Relaxed point defects in MgZr3N (Pm-3m)

Each is one defect in a periodic cell, named by the atoms that it adds and removes. Nearby atoms may have rearranged, and its site needn't be the most stable one. Unless it was free, the lattice is the bulk crystal's, which may come from another functional.

One interstitial He atom (HeMg10N10Zr30), relaxed in r2SCAN with the lattice free:
51
Lattice="0.0131 -9.0594 -0.0108 -9.0557 4.5374 -4.5075 4.5336 4.5123 -9.0516" pbc="T T T"
Zr -4.57 2.18 -11.394
Zr -2.182 4.559 -11.393
Zr -2.263 -0.014 -11.322
N -2.246 2.247 -11.327
Zr -4.526 6.773 -11.306
N -2.262 6.805 -11.32
He -3.554 3.494 -10.006
Zr -2.252 -2.283 -9.069
Zr 2.262 -2.302 -9.07
Mg 0.017 -0.031 -9.052
Zr 2.258 2.235 -9.053
Mg -0.015 4.51 -9.062
Mg -4.529 0.004 -9.048
Mg 4.524 -0.011 -9.049
Zr -2.177 2.169 -9.016
Mg -4.674 4.671 -8.904
Zr 2.268 -4.554 -6.833
N -2.278 -2.278 -6.798
Zr -0.01 -2.289 -6.798
N 2.234 -2.292 -6.807
N -6.809 -2.239 -6.774
Zr -4.539 -2.241 -6.769
Zr -6.798 0.021 -6.769
Zr -2.245 -0.018 -6.781
Zr 2.279 -0.029 -6.787
N -2.254 2.247 -6.769
Zr 0.008 2.237 -6.787
N 2.263 2.242 -6.777
N -6.793 2.287 -6.79
Zr -4.517 2.259 -6.806
Zr -6.829 4.545 -6.763
Zr -2.263 4.513 -6.817
Zr 2.244 -6.767 -4.525
Mg -4.518 -4.53 -4.548
Mg -0.003 -4.532 -4.539
Zr -6.798 -2.264 -4.527
Zr -2.265 -2.278 -4.537
Zr 2.274 -2.296 -4.546
Mg -4.517 0.012 -4.537
Mg -0.003 -0.01 -4.523
Zr -6.789 2.282 -4.53
Zr -2.261 2.272 -4.528
N -2.265 -6.798 -2.28
Zr -0.009 -6.785 -2.26
Zr -2.262 -4.531 -2.271
Zr -4.518 -2.284 -2.283
N -2.262 -2.271 -2.269
Zr -0.006 -2.275 -2.274
Zr -2.275 -0.009 -2.277
Zr -4.532 2.279 -2.28
Mg -0.025 -0.019 -0.019

One interstitial H atom (HMg16N16Zr48), relaxed in r2SCAN with the lattice free:
81
Lattice="-9.0365 -9.0365 0 0 -9.0365 -9.0434 18.073 -18.073 -18.0868" pbc="T T T"
H 9.038 -31.639 -24.863
N 11.304 -29.373 -24.863
N 15.808 -24.868 -24.863
Zr 6.778 -29.379 -22.601
Mg 9.038 -27.119 -22.604
Zr 11.295 -24.86 -22.602
Mg 13.554 -22.602 -22.604
Zr 6.778 -27.121 -20.341
N 6.778 -24.862 -20.342
Zr 9.038 -24.865 -20.342
N 11.298 -24.862 -20.342
Zr 11.3 -22.602 -20.342
N 11.298 -20.343 -20.342
Zr 13.556 -20.343 -20.341
N 15.815 -20.343 -20.34
Zr 2.259 -24.86 -18.081
Zr 6.778 -24.862 -18.082
Mg 4.518 -22.602 -18.079
Mg 9.038 -22.602 -18.126
Zr 6.778 -20.343 -18.082
Zr 11.298 -20.343 -18.082
Mg 9.038 -18.082 -18.079
Mg 13.556 -18.084 -18.081
Zr 2.26 -22.602 -15.82
Zr 6.773 -22.602 -15.82
N 2.262 -20.342 -15.82
Zr 4.52 -20.344 -15.82
N 6.772 -20.337 -15.82
Zr 9.038 -20.338 -15.82
Zr 6.78 -18.085 -15.82
Zr 11.296 -18.085 -15.82
N 6.777 -15.827 -15.82
Zr 9.038 -15.824 -15.82
N 11.298 -15.827 -15.82
Zr 13.557 -15.824 -15.82
Zr -2.256 -20.345 -13.559
Zr 2.259 -20.345 -13.559
Mg 0.001 -18.086 -13.56
Mg 4.52 -18.084 -13.558
Zr 2.261 -15.826 -13.558
Zr 6.78 -15.824 -13.559
Mg 4.521 -13.566 -13.56
Mg 9.038 -13.566 -13.56
Zr -2.259 -18.084 -11.298
Zr 2.261 -18.084 -11.298
N -2.258 -15.826 -11.297
Zr 0.001 -15.829 -11.297
N 2.261 -15.826 -11.297
Zr 4.52 -15.826 -11.298
Zr 2.264 -13.566 -11.297
Zr 6.775 -13.566 -11.299
N 2.261 -11.306 -11.297
Zr 4.52 -11.306 -11.298
N 6.778 -11.306 -11.299
Zr 9.038 -11.303 -11.299
Zr -6.775 -15.826 -9.038
Zr -2.256 -15.824 -9.037
Mg -4.515 -13.566 -9.036
Mg 0.001 -13.566 -9.036
Zr -2.256 -11.308 -9.037
Zr 2.259 -11.308 -9.037
Mg 0.001 -9.05 -9.036
Mg 4.52 -9.048 -9.038
Zr -6.771 -13.566 -6.776
Zr -2.257 -13.566 -6.776
Zr -4.518 -11.308 -6.776
N -2.259 -11.305 -6.776
Zr 0.001 -11.308 -6.776
Zr -2.257 -9.047 -6.776
Zr 2.26 -9.047 -6.776
Zr 0.001 -6.794 -6.776
N 2.267 -6.795 -6.776
Zr 4.519 -6.788 -6.776
Zr -6.775 -11.306 -4.514
Mg -4.517 -9.048 -4.515
Zr -2.259 -6.79 -4.514
Mg 0.001 -4.53 -4.47
Zr -6.775 -9.048 -2.255
Zr -4.517 -6.789 -2.255
Zr -2.261 -4.53 -2.254
Zr 0.001 -2.267 -2.254

One interstitial B atom (BMg16N16Zr48), relaxed in r2SCAN with the lattice free:
81
Lattice="9.0706 0 9.0195 0 9.0706 9.0195 -18.1412 -18.1412 -18.039" pbc="T T T"
Zr -15.851 -15.853 -13.528
Zr -13.605 -15.871 -11.282
Zr -15.869 -13.607 -11.282
Zr -11.358 -15.853 -9.036
Mg -13.605 -13.607 -9.034
Zr -15.851 -11.361 -9.036
Zr -11.333 -11.335 -9.028
Zr -9.069 -15.873 -6.772
Zr -11.345 -13.594 -6.772
Zr -13.592 -11.347 -6.772
N -11.329 -11.331 -6.772
Zr -9.069 -11.337 -6.772
Zr -15.871 -9.071 -6.772
Zr -11.335 -9.071 -6.772
N -11.329 -6.812 -6.772
Mg -9.069 -13.596 -4.513
Zr -11.333 -11.335 -4.517
Zr -6.805 -11.335 -4.517
Mg -13.593 -9.071 -4.513
Mg -9.069 -9.071 -4.51
Mg -4.545 -9.071 -4.513
Zr -11.333 -6.808 -4.517
Zr -6.805 -6.808 -4.517
Mg -13.605 -4.536 -4.511
Mg -9.069 -4.547 -4.513
N -6.803 -11.337 -2.265
Zr -4.534 -11.343 -2.263
N -11.335 -6.805 -2.265
N -6.803 -6.805 -2.265
Zr -4.534 -6.8 -2.263
Zr -11.34 -4.536 -2.263
Zr -6.798 -4.536 -2.263
Zr -6.796 -9.071 -2.247
Zr -9.069 -6.799 -2.247
Mg -9.069 -9.071 -0.069
Mg -4.523 -9.071 -0.012
Zr -6.78 -6.782 -0.017
Zr -2.262 -6.808 -0.009
Mg -9.069 -4.525 -0.012
Mg -4.534 -4.536 -0.014
Zr -6.805 -2.265 -0.009
Zr -2.288 -2.29 -0.017
N -6.782 -6.784 2.247
Zr -4.521 -6.796 2.247
Zr 0.001 -6.806 2.247
Zr -6.793 -4.523 2.247
Zr -2.275 -4.549 2.247
N -6.81 -2.261 2.247
Zr -4.547 -2.277 2.247
N -2.286 -2.288 2.247
Zr 0.001 -2.27 2.247
Zr -6.804 -0.001 2.247
Zr -2.268 -0.001 2.247
B 0.001 -0.001 2.247
N -6.81 2.259 2.247
Zr -2.288 -2.29 4.511
Zr 2.29 -2.29 4.511
Zr -2.288 2.288 4.511
Mg -4.534 4.534 4.508
Mg 0.001 -0.001 4.563
Zr 0.001 -2.274 6.741
Zr -2.271 -0.001 6.741
Zr 2.274 -0.001 6.741
Zr 0.001 2.272 6.741
N -2.265 -2.267 6.76
N 2.267 -2.267 6.76
Zr 4.537 -2.272 6.757
Zr 6.799 -0.001 6.773
N -2.265 2.265 6.76
N 2.267 2.265 6.76
Zr -2.27 4.534 6.757
Zr 0.001 6.797 6.773
Mg 0.001 -0.001 9.005
Mg 4.525 -0.001 9.008
Zr 2.265 2.263 9.011
Mg 0.001 4.523 9.008
Zr 4.524 2.275 11.267
N 6.785 2.286 11.267
Zr 2.277 4.522 11.267
N 2.288 6.783 11.267
N 6.806 6.804 15.774

One interstitial O atom (Mg16N16OZr48), relaxed in r2SCAN with the lattice free:
81
Lattice="-9.0454 -9.0398 0 0 9.0398 9.0398 18.0907 18.0797 -18.0797" pbc="T T T"
Zr 11.315 13.56 -15.822
Zr 13.572 15.821 -15.819
N 15.827 15.827 -15.825
Zr 15.843 18.082 -15.817
Mg 9.057 13.562 -13.561
Zr 11.315 15.824 -13.558
Zr 4.543 6.756 -11.327
Zr 6.787 9.042 -11.304
N 6.803 11.298 -11.296
Zr 9.058 11.304 -11.302
Zr 11.315 13.565 -11.299
N 11.315 15.831 -11.291
Zr 11.315 18.082 -11.264
Mg 4.561 9.042 -9.041
Zr 6.787 11.306 -9.041
Mg 9.057 13.563 -9.041
Zr 11.315 15.859 -9.041
O 11.315 18.082 -9.041
Zr 11.315 20.305 -9.041
Zr 15.843 24.859 -9.041
Zr 0.013 2.264 -6.779
Zr 2.27 4.525 -6.783
Zr 4.543 6.756 -6.754
Zr 6.787 9.042 -6.777
Zr 4.543 11.329 -6.754
N 6.803 11.298 -6.785
Zr 6.792 13.562 -6.777
Zr 9.042 15.796 -6.754
N 11.315 15.831 -6.79
Zr 11.315 18.082 -6.818
N 11.315 20.333 -6.79
Mg 0.012 4.523 -4.521
Zr 2.27 6.784 -4.523
Mg 4.527 9.042 -4.521
Zr 6.792 11.306 -4.521
Mg 4.527 13.562 -4.521
Zr 6.792 15.819 -4.521
Mg 9.057 18.082 -4.521
Zr 11.315 20.34 -4.523
Zr -4.519 -2.259 -2.262
N -2.264 -2.253 -2.256
Zr -2.248 0.003 -2.264
Zr -0.004 2.289 -2.287
Zr 2.27 4.52 -2.259
Zr 0.013 6.781 -2.262
N 2.27 6.781 -2.262
Zr 2.27 9.042 -2.263
N 2.27 11.304 -2.262
Zr 4.527 11.304 -2.262
N 6.781 11.298 -2.256
Zr 6.792 13.562 -2.265
N 6.803 15.827 -2.256
Mg -4.515 0.003 -0.001
Mg -0.021 0.003 -0.001
Zr -2.248 2.266 -0.001
Mg 0.012 4.522 -0.001
Zr 2.27 6.78 -0.001
Mg 0.009 9.042 -0.001
Zr 2.27 11.305 -0.001
Mg 4.527 13.563 -0.001
Zr 6.787 15.819 -0.001
N -6.776 -2.259 2.261
Zr -4.519 2.264 2.261
N -2.264 2.258 2.255
Zr -0.004 2.289 2.286
Zr -2.253 4.523 2.263
N -2.242 6.787 2.255
Zr 0.013 6.781 2.261
Zr 2.27 9.042 2.262
N 2.27 11.304 2.261
Mg -4.518 0.003 4.52
Zr -2.253 2.266 4.519
Mg -4.518 4.523 4.519
Zr -2.253 6.779 4.519
Mg 0.012 9.042 4.52
Zr 2.27 11.3 4.522
N -6.776 2.253 6.788
Zr -4.502 2.289 6.753
Zr -2.253 4.523 6.775
Zr -0.004 6.756 6.753
Mg -4.518 4.522 9.039

One interstitial C atom (CMg16N16Zr48), relaxed in r2SCAN with the lattice free:
81
Lattice="-9.0164 -9.0634 0 -9.0164 0 -9.0634 -18.0328 -18.1268 -18.1268" pbc="T T T"
Zr -31.535 -24.891 -24.895
Zr -27.055 -20.42 -24.895
Mg -31.546 -22.656 -22.659
Zr -29.295 -20.392 -22.659
Zr -24.787 -20.388 -22.652
Mg -27.041 -18.124 -22.653
Zr -24.787 -15.86 -22.652
Zr -27.055 -24.891 -20.424
Zr -29.295 -22.656 -20.395
Zr -24.787 -22.649 -20.392
N -29.287 -20.386 -20.39
Zr -27.04 -20.387 -20.39
N -24.787 -20.387 -20.391
Zr -24.787 -18.124 -20.394
N -24.787 -15.861 -20.391
Zr -22.534 -15.862 -20.39
N -20.286 -15.862 -20.39
Mg -27.041 -22.649 -18.128
Zr -24.787 -20.39 -18.128
Mg -22.526 -18.124 -18.128
Mg -18.06 -18.124 -18.128
Zr -24.787 -15.858 -18.128
Zr -20.255 -15.857 -18.128
Mg -22.532 -13.599 -18.128
Zr -24.787 -22.649 -15.864
N -24.787 -20.387 -15.864
Zr -22.534 -20.387 -15.865
N -20.286 -20.386 -15.865
Zr -24.787 -18.124 -15.861
Zr -20.255 -18.124 -15.86
N -24.787 -15.861 -15.864
Zr -22.534 -15.862 -15.865
N -20.286 -15.862 -15.865
Zr -20.279 -13.592 -15.86
N -20.271 -11.323 -15.865
Zr -18.023 -11.323 -15.865
Zr -18.038 -15.828 -15.831
N -15.77 -15.845 -15.849
Mg -22.532 -18.124 -13.602
Zr -20.279 -15.857 -13.596
Mg -22.529 -13.592 -13.596
Mg -18.028 -13.592 -13.596
Zr -20.279 -11.328 -13.596
Zr -15.77 -11.325 -13.603
Mg -18.025 -9.061 -13.602
Zr -15.77 -6.797 -13.603
Zr -18.038 -11.357 -11.36
Zr -13.502 -11.357 -11.36
Zr -13.502 -6.765 -11.36
N -20.271 -15.862 -11.326
Zr -18.023 -15.862 -11.327
Zr -20.279 -13.592 -11.332
Zr -15.77 -13.6 -11.328
N -15.77 -11.339 -11.343
Zr -15.77 -9.061 -11.273
Zr -11.286 -9.061 -11.332
Mg -18.031 -18.124 -9.064
Mg -18.025 -13.599 -9.064
Zr -15.77 -11.27 -9.064
Zr -11.286 -11.328 -9.064
C -15.77 -9.061 -9.064
Mg -13.48 -9.061 -9.064
Zr -15.77 -6.852 -9.064
Zr -11.286 -6.793 -9.064
Zr -11.239 -2.265 -9.064
Zr -15.77 -9.061 -6.855
Zr -15.77 -13.6 -6.8
Zr -13.502 -11.357 -6.768
Zr -11.286 -9.061 -6.797
N -11.254 -6.799 -6.802
Zr -9.007 -6.798 -6.802
Zr -11.262 -4.529 -6.797
N -6.754 -2.276 -6.785
Mg -13.516 -9.061 -4.526
Zr -11.262 -6.793 -4.532
Mg -9.012 -4.529 -4.532
Zr -11.239 -9.061 -2.268
N -6.754 -6.782 -2.279
Zr -4.501 -2.26 -2.263
N -2.254 -2.259 -2.263
Mg -4.5 -4.523 -0.001

One interstitial F atom (FMg16N16Zr48), relaxed in r2SCAN with the lattice free:
81
Lattice="9.0405 9.0537 0 9.0405 0 9.0405 18.081 18.1074 -18.081" pbc="T T T"
Zr 20.276 18.114 -15.769
Zr 15.824 15.764 -13.576
Mg 18.082 17.989 -13.576
Zr 24.857 20.426 -13.576
Zr 20.276 18.114 -11.382
Zr 15.763 13.578 -11.257
Zr 18.082 15.764 -11.317
Zr 22.601 20.314 -11.311
N 24.86 20.371 -11.313
Zr 27.123 20.426 -11.31
N 29.384 24.9 -11.315
Zr 31.639 24.958 -11.315
Zr 11.306 11.26 -9.057
Zr 20.343 15.904 -9.059
Mg 22.603 18.112 -9.055
Zr 24.859 20.314 -9.053
Mg 27.123 22.641 -9.058
Zr 33.903 24.958 -9.051
Zr 15.738 13.606 -6.88
Zr 27.123 20.436 -6.854
Zr 29.468 22.66 -6.88
N 11.304 11.317 -6.798
Zr 13.564 11.26 -6.799
N 15.829 11.343 -6.788
Zr 18.082 15.797 -6.811
N 20.343 15.862 -6.795
Zr 22.607 15.904 -6.795
N 29.376 20.397 -6.788
N 33.903 24.9 -6.796
Zr 11.25 9.06 -6.743
Zr 24.929 18.114 -6.729
Zr 6.766 6.744 -4.535
Zr 15.763 11.382 -4.535
F 18.082 11.671 -4.535
Mg 18.082 13.74 -4.535
Zr 20.358 15.797 -4.535
Mg 22.607 18.112 -4.535
Zr 29.442 20.436 -4.535
Mg 31.646 22.641 -4.535
Zr 9.042 6.744 -2.259
N 11.302 6.809 -2.274
Zr 11.25 9.06 -2.327
N 11.304 11.317 -2.272
Zr 13.564 11.26 -2.271
N 15.829 11.343 -2.282
N 20.336 11.343 -2.282
N 24.862 15.846 -2.274
Zr 22.607 15.904 -2.275
Zr 24.929 18.114 -2.341
Zr 6.697 4.553 -2.19
Zr 18.082 11.382 -2.215
Zr 20.427 13.606 -2.19
Zr 2.266 2.207 -0.013
Mg 9.042 4.533 -0.012
Zr 11.302 6.85 -0.011
Mg 13.562 9.058 -0.015
Zr 15.818 11.26 -0.017
Mg 22.603 13.587 -0.015
Zr 24.863 15.904 -0.019
Mg 27.123 18.112 -0.02
Zr 4.519 2.207 2.241
Zr 6.723 4.524 2.187
Zr 9.042 6.71 2.247
N 11.302 6.792 2.245
N 15.822 6.809 2.245
Zr 13.558 6.85 2.245
N 15.82 11.317 2.243
Zr 18.082 11.373 2.24
Zr 20.401 13.578 2.187
Zr 15.875 9.06 2.298
Mg 9.042 4.513 4.506
Mg 13.559 4.533 4.506
Zr 11.3 6.71 4.506
Mg 13.557 9.058 4.506
Mg 18.082 9.059 4.506
Zr 20.348 11.373 4.506
Zr 15.875 9.06 6.713
Zr 11.361 4.524 6.825
N 15.822 6.809 6.766
Mg 13.562 4.534 9.026
Mg 18.082 9.058 9.031

One interstitial Co atom (CoMg16N16Zr48), relaxed in r2SCAN with the lattice free:
81
Lattice="-9.0184 -9.068 0 -9.0184 0 -9.068 -18.0368 -18.1361 -18.1361" pbc="T T T"
N -33.777 -24.913 -24.917
N -29.299 -20.401 -24.93
Zr -31.537 -24.776 -24.779
Mg -31.546 -22.664 -22.667
Mg -27.053 -22.664 -22.667
Zr -29.176 -20.4 -22.672
Zr -24.939 -20.402 -22.664
Mg -22.54 -18.13 -22.659
Zr -22.552 -15.734 -20.529
N -29.299 -24.927 -20.405
Zr -29.176 -22.669 -20.404
Zr -24.939 -22.661 -20.405
N -29.3 -20.398 -20.401
N -24.802 -20.395 -20.399
Zr -24.696 -18.13 -20.408
Zr -20.478 -18.13 -20.442
Zr -27.058 -20.276 -20.279
Mg -22.54 -22.655 -18.133
Zr -24.696 -20.405 -18.133
Zr -20.478 -20.439 -18.133
Mg -22.56 -18.13 -18.133
Mg -18.624 -18.13 -18.133
Zr -24.696 -15.855 -18.133
Zr -20.478 -15.821 -18.133
Mg -22.54 -13.604 -18.133
Mg -18.036 -13.599 -18.133
Zr -18.013 -16.064 -16.067
Zr -18.04 -11.208 -15.988
Zr -24.696 -18.13 -15.859
N -20.28 -15.859 -15.862
Zr -20.158 -13.601 -15.863
Zr -15.92 -13.593 -15.862
N -20.282 -11.33 -15.865
N -15.784 -11.327 -15.868
Zr -20.478 -18.13 -15.825
Zr -22.552 -20.526 -15.737
Zr -22.552 -15.734 -15.737
Mg -22.54 -18.13 -13.608
Mg -18.036 -18.13 -13.603
Zr -20.158 -15.859 -13.604
Zr -15.92 -15.858 -13.596
Mg -22.527 -13.596 -13.599
Mg -18.034 -13.596 -13.599
Zr -20.158 -11.332 -13.594
Zr -15.92 -11.334 -13.603
Zr -13.5 -11.484 -11.488
Zr -13.5 -6.639 -11.488
N -15.74 -11.347 -11.35
Zr -15.584 -9.062 -11.363
N -15.74 -6.777 -11.35
N -20.282 -15.862 -11.333
N -15.784 -15.865 -11.331
Zr -20.158 -13.591 -11.336
Zr -15.92 -13.599 -11.337
N -20.28 -11.333 -11.337
Zr -11.4 -9.062 -11.338
Zr -18.04 -15.984 -11.211
Zr -18.013 -11.128 -11.132
Zr -15.584 -11.36 -9.065
Zr -11.4 -11.335 -9.065
Co -16.309 -9.062 -9.065
Mg -13.533 -9.062 -9.065
Mg -9.023 -9.062 -9.065
Zr -15.584 -6.764 -9.065
Zr -11.4 -6.789 -9.065
Mg -9.017 -4.524 -9.065
Zr -8.995 -2.06 -6.999
Zr -9.021 -6.916 -6.92
N -15.74 -11.347 -6.78
Zr -15.584 -9.062 -6.768
Zr -11.4 -9.062 -6.793
N -11.264 -6.794 -6.797
N -6.765 -6.797 -6.8
Zr -11.139 -4.523 -6.795
Zr -6.902 -4.531 -6.793
Zr -13.5 -11.484 -6.643
Mg -9.017 -9.062 -4.528
Zr -11.139 -6.791 -4.526
Zr -6.902 -6.79 -4.535
Zr -4.516 -2.39 -2.393
Zr -8.995 -6.995 -2.064

One interstitial Fe atom (FeMg16N16Zr48), relaxed in r2SCAN with the lattice free:
81
Lattice="-9.0129 -9.0731 0 -9.0129 0 -9.0731 -18.0259 -18.1461 -18.1461" pbc="T T T"
N -33.759 -24.918 -24.921
N -29.28 -20.411 -24.945
Zr -31.515 -24.784 -24.788
Mg -31.524 -22.676 -22.68
Mg -27.037 -22.676 -22.68
Zr -29.161 -20.413 -22.684
Zr -24.924 -20.41 -22.674
Mg -22.528 -18.14 -22.671
Zr -20.465 -18.14 -20.454
Zr -22.541 -15.742 -20.541
N -29.28 -24.942 -20.415
Zr -29.161 -22.681 -20.417
Zr -24.924 -22.671 -20.413
N -29.283 -20.408 -20.411
N -24.788 -20.405 -20.408
Zr -24.682 -18.14 -20.418
Zr -27.043 -20.284 -20.287
Mg -22.528 -22.667 -18.143
Zr -20.465 -20.45 -18.143
Zr -24.682 -20.414 -18.143
Mg -22.546 -18.14 -18.143
Mg -18.6 -18.14 -18.143
Zr -24.682 -15.866 -18.143
Zr -20.465 -15.83 -18.143
Mg -22.528 -13.613 -18.143
Mg -18.029 -13.605 -18.143
Zr -18.004 -16.072 -16.076
Zr -18.03 -11.211 -15.999
Zr -24.682 -18.14 -15.869
N -20.267 -15.869 -15.872
Zr -20.148 -13.608 -15.87
Zr -15.912 -13.598 -15.873
N -20.27 -11.334 -15.876
N -15.775 -11.332 -15.878
Zr -20.465 -18.14 -15.833
Zr -22.541 -20.538 -15.746
Zr -22.541 -15.742 -15.746
Mg -22.528 -18.14 -13.616
Mg -18.029 -18.14 -13.608
Zr -20.148 -15.867 -13.611
Zr -15.912 -15.87 -13.601
Mg -22.511 -13.603 -13.607
Mg -18.024 -13.603 -13.607
Zr -20.148 -11.34 -13.603
Zr -15.912 -11.337 -13.613
Zr -13.49 -11.496 -11.499
Zr -13.49 -6.638 -11.499
N -15.734 -11.362 -11.365
Zr -15.568 -9.067 -11.353
N -15.734 -6.772 -11.365
N -20.27 -15.872 -11.338
N -15.775 -15.875 -11.335
Zr -20.148 -13.599 -11.344
Zr -15.912 -13.609 -11.34
N -20.267 -11.338 -11.342
Zr -11.399 -9.067 -11.342
Zr -18.03 -15.996 -11.214
Zr -18.004 -11.135 -11.138
Zr -15.568 -11.35 -9.07
Zr -11.399 -11.338 -9.07
Fe -16.244 -9.067 -9.07
Mg -13.524 -9.067 -9.07
Mg -9.02 -9.067 -9.07
Zr -15.568 -6.784 -9.07
Zr -11.399 -6.795 -9.07
Mg -9.016 -4.529 -9.07
Zr -8.991 -2.062 -7.003
Zr -9.017 -6.923 -6.926
N -15.734 -11.362 -6.775
Zr -15.568 -9.067 -6.787
Zr -11.399 -9.067 -6.799
N -11.257 -6.799 -6.803
N -6.762 -6.802 -6.805
Zr -11.135 -4.526 -6.797
Zr -6.899 -4.536 -6.8
Zr -13.49 -11.496 -6.641
Mg -9.016 -9.067 -4.532
Zr -11.135 -6.794 -4.53
Zr -6.899 -6.797 -4.54
Zr -4.515 -2.392 -2.395
Zr -8.991 -6.999 -2.065
